Relaxed crystal structures

Li2ZnO2 (P42/nmc), relaxed in r2SCAN+rVV10:
{"group": "P4_2/nmc", "origin": 1, "cell": {"a": 3.233, "c": 9.081}, "sites": [["Zn", "2a", 0, 0, 0], ["O", "4d", 0, 0.5, 0.1311], ["Li", "4c", 0, 0, 0.2797]]}

Li2ZnO2 (P42/nmc), relaxed in r2SCAN:
{"group": "P4_2/nmc", "origin": 1, "cell": {"a": 3.245, "c": 9.103}, "sites": [["Zn", "2a", 0, 0, 0], ["O", "4d", 0, 0.5, 0.1308], ["Li", "4c", 0, 0, 0.2806]]}

Li4ZnO3 (I-4m2), relaxed in r2SCAN+rVV10:
{"group": "I-4m2", "cell": {"a": 3.214, "c": 13.777}, "sites": [["Zn", "2a", 0, 0, 0], ["O", "4f", 0, 0.5, 0.088], ["O", "2d", 0, 0.5, 0.75], ["Li", "4e", 0, 0, 0.1793], ["Li", "4e", 0, 0, 0.347]]}

Li4ZnO3 (Imm2), relaxed in r2SCAN:
{"group": "Imm2", "cell": {"a": 3.232, "b": 9.962, "c": 4.641}, "sites": [["Zn", "2a", 0, 0, 0], ["O", "4d", 0, 0.1741, 0.2021], ["O", "2b", 0, 0.5, 0.259], ["Li", "4d", 0, 0.3126, 0.4674], ["Li", "4d", 0, 0.3637, 0.9646]]}

Li4ZnO3 (C2), relaxed in r2SCAN:
{"group": "C2", "cell": {"a": 10.156, "b": 4.616, "c": 6.514, "beta": 107.47}, "sites": [["Zn", "4c", 0.1809, 0, 0.0775], ["O", "2a", 0, 0.2151, 0], ["O", "2b", 0, 0.2698, 0.5], ["O", "4c", 0.3442, 0.2584, 0.1807], ["O", "4c", 0.171, 0.7941, 0.3442], ["Li", "4c", 0.0081, 0.0168, 0.2767], ["Li", "4c", 0.0067, 0.5142, 0.2061], ["Li", "4c", 0.351, 0.0312, 0.4359], ["Li", "4c", 0.3177, 0.5321, 0.3927]]}

Li6Zn2O5 (C2/m), relaxed in r2SCAN+rVV10:
{"group": "I2/m", "cell": {"a": 16.63, "b": 3.236, "c": 4.623, "beta": 88.3}, "sites": [["Zn", "4i", 0.099, 0, 0.217], ["O", "2a", 0, 0, 0], ["O", "4i", 0.1026, 0.5, 0.4509], ["O", "4i", 0.2058, 0, 0.0048], ["Li", "4i", 0.973, 0.5, 0.2468], ["Li", "4i", 0.2065, 0.5, 0.2326], ["Li", "4i", 0.1919, 0.5, 0.7346]]}

Li4ZnO3 (Pmn21), relaxed in r2SCAN+rVV10:
{"group": "Pmn2_1", "cell": {"a": 3.204, "b": 9.777, "c": 4.598}, "sites": [["Zn", "2a", 0, 0.9297, 0], ["O", "2a", 0, 0.0896, 0.2464], ["O", "2a", 0, 0.7444, 0.184], ["O", "2a", 0, 0.4173, 0.1872], ["Li", "2a", 0, 0.2651, 0.4445], ["Li", "2a", 0, 0.229, 0.9459], ["Li", "2a", 0, 0.575, 0.9327], ["Li", "2a", 0, 0.5901, 0.4384]]}
